Relaxed point defects in Mn3CoSi4 (R3)

Each is one defect in a periodic cell, named by the atoms that it adds and removes. Nearby atoms may have rearranged, and its site needn't be the most stable one. Unless it was free, the lattice is the bulk crystal's, which may come from another functional.

One interstitial H atom (Co4HMn12Si16, net moment 23.5 μB), relaxed in r2SCAN with the lattice free:
33
Lattice="0 0 -7.7654 0 -7.3995 -10.3539 -6.4081 -3.6997 10.3539" pbc="T T T"
Si -1.032 -6.079 -12.182
Mn -1.586 -7.489 -10.32
Si -1.567 -5.317 -9.581
Co -0.009 -3.689 -8.867
Mn -2.317 -6.837 -7.719
Si -4.233 -7.982 -7.002
Si -0.571 -5.166 -6.973
Si -1.003 -2.393 -6.993
Si -6.402 -11.091 -5.944
Si -3.227 -5.521 -5.942
Mn -1.566 -3.782 -5.155
Mn -4.759 -9.357 -5.131
Mn -2.507 -7.803 -5.15
Si -4.793 -7.125 -4.414
Si -1.632 -1.605 -4.385
Co -6.402 -11.091 -3.693
Co -3.187 -5.53 -3.69
Mn -5.501 -8.709 -2.561
Mn -2.333 -3.159 -2.567
Si -3.77 -7.068 -1.825
Si -4.186 -4.305 -1.796
Si -0.611 -1.548 -1.828
Si -6.404 -7.428 -0.765
Si -3.165 -1.827 -0.765
H -6.402 -11.091 -0.562
Mn -5.689 -9.664 0.034
Mn -4.788 -5.663 0.027
Mn -2.489 -4.134 0.022
Si -4.745 -3.449 0.76
Co -3.193 -1.857 1.487
Mn -5.521 -5.023 2.623
Si -3.818 -3.366 3.361
Mn -5.72 -5.982 5.223

One interstitial B atom (BCo8Mn24Si32, net moment 45.9 μB), relaxed in r2SCAN with the lattice free:
65
Lattice="6.4204 3.7068 5.1697 -6.4204 3.7068 5.1697 0 -7.4136 5.1698" pbc="T T T"
Si -0.015 -0.004 1.829
Mn 0.668 -2.304 2.605
Mn -2.348 0.555 2.605
Mn 1.635 1.737 2.605
Si -1.615 -1.637 3.35
Si 2.199 -0.573 3.35
Si -0.63 2.198 3.35
Co -0.015 -0.004 4.142
Si -0.074 -3.746 4.355
Si 3.255 1.816 4.355
Si -3.226 1.918 4.355
Mn 1.544 -1.99 5.144
Mn -2.514 -0.361 5.144
Mn 0.925 2.339 5.144
Mn 0.653 -6.017 5.171
Mn -2.368 -3.226 5.154
Mn 3.952 -0.43 5.154
Mn -5.557 2.424 5.171
Mn -1.629 3.645 5.154
Mn 4.859 3.581 5.171
Si -1.648 -5.324 5.883
Si 2.205 -4.353 5.888
Si -4.892 0.247 5.888
Si 5.408 1.242 5.883
Si -3.806 4.07 5.883
Si 2.641 4.093 5.888
Si -0.808 -1.827 6.029
Si 1.96 0.221 6.029
Si -1.197 1.594 6.029
B -0.015 -0.004 6.247
Co 0.023 -3.807 6.616
Co -3.327 1.865 6.616
Co 3.259 1.93 6.616
Si 3.172 -1.889 6.898
Si -3.241 -1.821 6.898
Si 0.024 3.698 6.898
Mn 3.879 -4.162 7.732
Mn -2.529 -4.095 7.726
Mn -5.563 -1.297 7.732
Mn 0.859 -1.309 7.678
Mn -1.583 -0.109 7.678
Mn 4.785 -0.135 7.726
Mn 0.678 1.406 7.678
Mn -2.302 4.219 7.726
Mn 1.639 5.447 7.732
Si -4.868 -3.468 8.488
Si 1.583 -3.423 8.46
Si 5.411 -2.475 8.488
Si -3.775 0.321 8.46
Si 2.146 3.09 8.46
Si -0.588 5.931 8.488
Si -0.991 -2.381 8.577
Si 2.532 0.339 8.577
Si -1.586 2.03 8.577
Co -3.258 -1.871 9.137
Co 3.223 -1.879 9.137
Co -0.011 3.738 9.137
Si -0.015 -0.004 9.492
Mn 0.744 -2.286 10.335
Mn -2.371 0.48 10.335
Mn 1.582 1.794 10.335
Si -1.561 -1.609 11.059
Si 2.148 -0.54 11.059
Si -0.632 2.137 11.059
Co -0.015 -0.004 11.799

One interstitial Cl atom (ClCo8Mn24Si32, net moment 46.3 μB), relaxed in r2SCAN with the lattice free:
65
Lattice="6.4501 3.724 5.2764 -6.4501 3.724 5.2765 0 -7.4479 5.2764" pbc="T T T"
Cl 0.001 -0.001 1.273
Mn 0.642 -2.31 2.654
Mn -2.319 0.598 2.654
Mn 1.68 1.708 2.654
Si -1.734 -1.711 3.347
Si 2.348 -0.649 3.347
Si -0.612 2.355 3.347
Si 0.001 -0.001 3.899
Si -0.058 -3.786 4.428
Si 3.308 1.84 4.428
Si -3.247 1.942 4.428
Mn -2.353 -3.229 5.195
Mn 1.571 -1.968 5.239
Mn -2.487 -0.378 5.239
Mn 3.973 -0.426 5.195
Mn 0.919 2.341 5.239
Mn -1.618 3.651 5.195
Si -1.659 -5.305 5.844
Si 5.424 1.213 5.844
Si -3.763 4.088 5.844
Si 2.21 -4.398 5.946
Si -4.911 0.284 5.946
Si 2.704 4.11 5.946
Co 0.001 -0.001 6.013
Si -0.85 -1.916 6.253
Si 2.084 0.219 6.253
Si -1.232 1.692 6.253
Co 0.075 -3.843 6.745
Co -3.363 1.855 6.745
Co 3.291 1.984 6.745
Si -3.306 -1.88 6.951
Si 3.281 -1.925 6.951
Si 0.027 3.802 6.951
Mn 3.921 -4.214 7.805
Mn -2.57 -4.15 7.78
Mn -5.607 -1.29 7.805
Mn 4.879 -0.154 7.78
Mn -2.306 4.299 7.78
Mn 1.689 5.5 7.805
Mn 0.938 -1.327 7.918
Mn -1.616 -0.151 7.918
Mn 0.68 1.473 7.918
Si -4.888 -3.485 8.616
Si 1.643 -3.511 8.647
Si 5.462 -2.494 8.616
Si -3.859 0.331 8.647
Si 2.219 3.175 8.647
Si -0.571 5.974 8.616
Si -0.981 -2.458 8.738
Si 2.619 0.377 8.738
Si -1.636 2.077 8.738
Co -3.252 -1.873 9.194
Co 3.248 -1.883 9.194
Co 0.007 3.751 9.194
Si 0.001 -0.001 9.75
Mn 4.85 -3.799 10.435
Mn -5.713 -2.302 10.435
Mn 0.866 6.097 10.435
Mn 0.784 -2.295 10.476
Mn -2.377 0.468 10.476
Mn 1.596 1.823 10.476
Si -1.545 -1.604 11.2
Si 2.162 -0.538 11.2
Si -0.614 2.138 11.2
Co 0.001 -0.001 12.046

One interstitial C atom (CCo8Mn24Si32, net moment 45.3 μB), relaxed in r2SCAN with the lattice free:
65
Lattice="6.3903 3.6616 5.1799 -6.4201 3.6573 5.2193 -0.0185 -7.3683 5.2345" pbc="T T T"
Si 0.026 0.018 1.806
Mn 0.678 -2.298 2.62
Mn 1.628 1.732 2.568
Mn -2.223 0.555 2.687
Si 2.189 -0.555 3.346
Si -1.649 -1.628 3.361
Co -0.009 -0.072 4.075
Si 3.206 1.789 4.331
Si -0.051 -3.701 4.39
C -1.467 1.231 4.428
Si -3.396 1.885 4.411
Mn -1.596 3.311 5.094
Mn 0.663 -5.97 5.2
Mn -2.39 -3.161 5.237
Mn 1.618 -1.971 5.198
Mn 3.851 -0.46 5.206
Mn -2.452 -0.322 5.189
Mn -5.607 2.377 5.234
Mn 0.865 2.369 5.165
Mn 4.828 3.534 5.163
Si -3.779 3.995 5.949
Si -1.631 -5.297 5.966
Si 2.203 -4.317 5.963
Si -0.662 -1.529 5.994
Si -4.819 0.221 5.969
Si 1.55 0.219 5.985
Si 5.387 1.202 5.955
Si 2.631 4.065 5.998
Si -1.064 1.359 6.311
Co 0.015 -3.663 6.615
Co 3.191 1.845 6.583
Co -3.318 1.833 6.732
Si 3.2 -1.891 6.99
Si -3.209 -1.775 6.988
Si 0.001 3.672 6.997
Mn 3.892 -4.199 7.776
Mn -2.618 -4.082 7.768
Mn -5.55 -1.313 7.818
Mn 0.862 -1.322 7.793
Mn 4.805 -0.146 7.78
Mn 0.734 1.396 7.839
Mn -2.306 4.139 7.79
Mn 1.599 5.418 7.771
Mn -1.628 -0.165 7.867
Si -0.515 -5.105 8.338
Si 5.364 -2.462 8.533
Si 2.612 0.329 8.536
Si 2.179 3.141 8.512
Si -0.591 5.781 8.518
Si -4.923 -3.476 8.577
Si 1.611 -3.474 8.558
Si -1.023 -2.456 8.63
Si -3.803 0.294 8.587
Si -1.597 2.014 8.655
Co 3.18 -1.873 9.237
Co -3.248 -1.928 9.266
Co -0.027 3.638 9.298
Si -0.01 -0.06 9.594
Mn 0.684 -2.353 10.398
Mn -2.328 0.446 10.43
Mn 1.624 1.702 10.377
Si 2.099 -0.645 11.113
Si -1.598 -1.764 11.158
Si -0.616 2.154 11.166
Co -0.068 -0.031 11.849

One interstitial P atom (Co8Mn24PSi32, net moment 44.9 μB), relaxed in r2SCAN with the lattice free:
65
Lattice="6.4337 3.7145 5.2262 -6.4337 3.7145 5.2262 0 -7.4289 5.2262" pbc="T T T"
Si -0.015 -0.004 1.675
Mn 0.656 -2.334 2.607
Mn -2.368 0.58 2.607
Mn 1.667 1.742 2.607
Si -1.63 -1.642 3.358
Si 2.211 -0.583 3.358
Si -0.627 2.213 3.358
Co -0.015 -0.004 3.837
Si -0.104 -3.731 4.356
Si 3.257 1.782 4.356
Si -3.198 1.937 4.356
Mn 0.659 -6.023 5.148
Mn -5.565 2.422 5.148
Mn 4.86 3.589 5.148
Mn -2.378 -3.244 5.199
Mn 1.512 -1.922 5.225
Mn -2.44 -0.368 5.225
Mn 3.973 -0.43 5.199
Mn 0.882 2.278 5.225
Mn -1.64 3.662 5.199
Si -1.646 -5.355 5.939
Si 2.246 -4.375 5.938
Si -4.931 0.223 5.938
Si 5.435 1.26 5.939
Si -3.834 4.084 5.939
Si 2.64 4.14 5.938
P -0.015 -0.004 5.989
Si -0.978 -2.054 6.443
Si 2.242 0.188 6.443
Si -1.31 1.855 6.443
Co 0.107 -3.928 6.607
Co -3.475 1.853 6.607
Co 3.322 2.064 6.607
Si 3.201 -1.982 6.997
Si -3.337 -1.8 6.997
Si 0.09 3.771 6.997
Mn 3.889 -4.188 7.823
Mn -2.435 -4.019 7.784
Mn -5.591 -1.294 7.823
Mn 0.856 -1.342 7.778
Mn -1.609 -0.09 7.778
Mn 4.672 -0.092 7.784
Mn 0.708 1.419 7.778
Mn -2.282 4.099 7.784
Mn 1.656 5.469 7.823
Si -4.836 -3.466 8.536
Si 5.393 -2.448 8.536
Si -0.603 5.902 8.536
Si 1.592 -3.463 8.558
Si -3.814 0.333 8.558
Si 2.177 3.117 8.558
Si -1.062 -2.281 8.813
Si 2.48 0.228 8.813
Si -1.463 2.041 8.813
Co 3.22 -1.928 9.273
Co -3.299 -1.843 9.273
Co 0.033 3.759 9.273
Si -0.015 -0.004 9.613
Mn 0.741 -2.277 10.434
Mn -2.362 0.478 10.434
Mn 1.575 1.788 10.434
Si -1.575 -1.624 11.241
Si 2.167 -0.545 11.241
Si -0.638 2.156 11.241
Co -0.015 -0.004 11.903

One interstitial F atom (Co8FMn24Si32, net moment 50.6 μB), relaxed in r2SCAN with the lattice free:
65
Lattice="6.4186 3.7534 5.2408 -6.4131 3.7472 5.2387 -0.0028 -7.4618 5.2125" pbc="T T T"
Si 0.011 0.02 1.681
Mn 0.642 -2.334 2.591
Mn -2.308 0.555 2.635
Mn 1.639 1.779 2.602
Si 2.232 -0.634 3.347
Si -1.739 -1.677 3.373
Si -0.618 2.226 3.361
Co -0.075 -0.221 3.812
Si -0.053 -3.753 4.393
Si -3.172 1.883 4.44
Si 3.234 1.878 4.419
Mn 0.682 -6.013 5.165
Mn 1.644 -2.052 5.219
Mn 3.885 -0.399 5.247
Mn -5.539 2.42 5.205
Mn 0.878 2.679 5.233
Mn 4.846 3.644 5.204
Mn -1.618 3.654 5.24
Mn -2.332 -3.177 5.257
Mn -2.443 -0.381 5.265
F 0.789 0.639 5.315
Si -1.616 -5.351 5.963
Si 2.238 -4.391 5.952
Si -0.6 -1.595 6.014
Si -4.839 0.24 5.957
Si 5.374 1.281 5.961
Si -3.8 4.107 5.954
Si 2.667 4.205 6.02
Si -1.194 1.624 6.273
Si 2.007 0.144 6.427
Co 0.018 -3.768 6.654
Co -3.349 1.899 6.727
Co 3.228 2 6.691
Si 3.232 -1.941 7.023
Si -3.226 -1.833 6.985
Si -0.008 3.853 7.062
Mn 3.901 -4.197 7.811
Mn -2.53 -4.132 7.817
Mn -5.561 -1.283 7.828
Mn 0.89 -1.334 7.844
Mn -1.533 -0.104 7.819
Mn 4.758 -0.108 7.834
Mn -2.318 4.302 7.824
Mn 1.664 5.548 7.884
Mn 0.671 1.542 7.987
Si -4.834 -3.454 8.581
Si 1.626 -3.42 8.55
Si -0.949 -2.478 8.638
Si 5.402 -2.457 8.572
Si -3.797 0.356 8.594
Si 2.193 3.201 8.649
Si -0.581 5.998 8.607
Si -1.634 2.129 8.74
Si 2.519 0.319 8.81
Co -3.188 -1.851 9.219
Co 3.247 -1.853 9.297
Co -0.023 3.809 9.314
Si 0.007 -0.014 9.681
Mn 0.764 -2.239 10.47
Mn -2.348 0.521 10.455
Mn 1.575 1.795 10.491
Si -1.546 -1.594 11.166
Si 2.157 -0.518 11.245
Si -0.641 2.218 11.211
Co -0.013 0.054 11.964
